Relaxed structures: Zr3S4Te2

In Zr3S4Te2, every Zr atom was replaced by Ti, Sn or Hf. Each began in the structure of Zr3S4Te2, and the atoms and the lattice relaxed within its symmetry.

Zr3S4Te2 (P3m1), relaxed in rev-vdW-DF2 (VASP):
{"group": "P3m1", "cell": {"a": 3.739, "c": 18.503}, "sites": [["S", "1b", "1/3", "2/3", 0.0847], ["S", "1c", "2/3", "1/3", 0.242], ["S", "1c", "2/3", "1/3", 0.5861], ["S", "1c", "2/3", "1/3", 0.9304], ["Te", "1b", "1/3", "2/3", 0.42], ["Te", "1b", "1/3", "2/3", 0.7647], ["Zr", "1a", 0, 0, 0.0078], ["Zr", "1a", 0, 0, 0.3141], ["Zr", "1a", 0, 0, 0.659]]}

Sn3S4Te2 (P3m1), relaxed in rev-vdW-DF2 (VASP):
{"group": "P3m1", "cell": {"a": 3.802, "c": 18.541}, "sites": [["S", "1b", "1/3", "2/3", 0.088], ["S", "1c", "2/3", "1/3", 0.2359], ["S", "1c", "2/3", "1/3", 0.5816], ["S", "1c", "2/3", "1/3", 0.931], ["Sn", "1a", 0, 0, 0.01], ["Sn", "1a", 0, 0, 0.3143], ["Sn", "1a", 0, 0, 0.6611], ["Te", "1b", "1/3", "2/3", 0.4202], ["Te", "1b", "1/3", "2/3", 0.7666]]}

Sn3S4Te2 (P3m1), held on the lattice of Zr3S4Te2, relaxed in r2SCAN+D3(BJ) (VASP):
{"group": "P3m1", "cell": {"a": 3.761, "c": 18.598}, "sites": [["S", "1b", "1/3", "2/3", 0.086], ["S", "1c", "2/3", "1/3", 0.2381], ["S", "1c", "2/3", "1/3", 0.5844], ["S", "1c", "2/3", "1/3", 0.9323], ["Sn", "1a", 0, 0, 0.0096], ["Sn", "1a", 0, 0, 0.3151], ["Sn", "1a", 0, 0, 0.6622], ["Te", "1b", "1/3", "2/3", 0.4174], ["Te", "1b", "1/3", "2/3", 0.7637]]}

Sn3S4Te2 (P3m1), held on the lattice of Zr3S4Te2, relaxed in rev-vdW-DF2 (VASP):
{"group": "P3m1", "cell": {"a": 3.739, "c": 18.502}, "sites": [["S", "1b", "1/3", "2/3", 0.0887], ["S", "1c", "2/3", "1/3", 0.2355], ["S", "1c", "2/3", "1/3", 0.5791], ["S", "1c", "2/3", "1/3", 0.9292], ["Sn", "1a", 0, 0, 0.0095], ["Sn", "1a", 0, 0, 0.315], ["Sn", "1a", 0, 0, 0.66], ["Te", "1b", "1/3", "2/3", 0.4238], ["Te", "1b", "1/3", "2/3", 0.768]]}
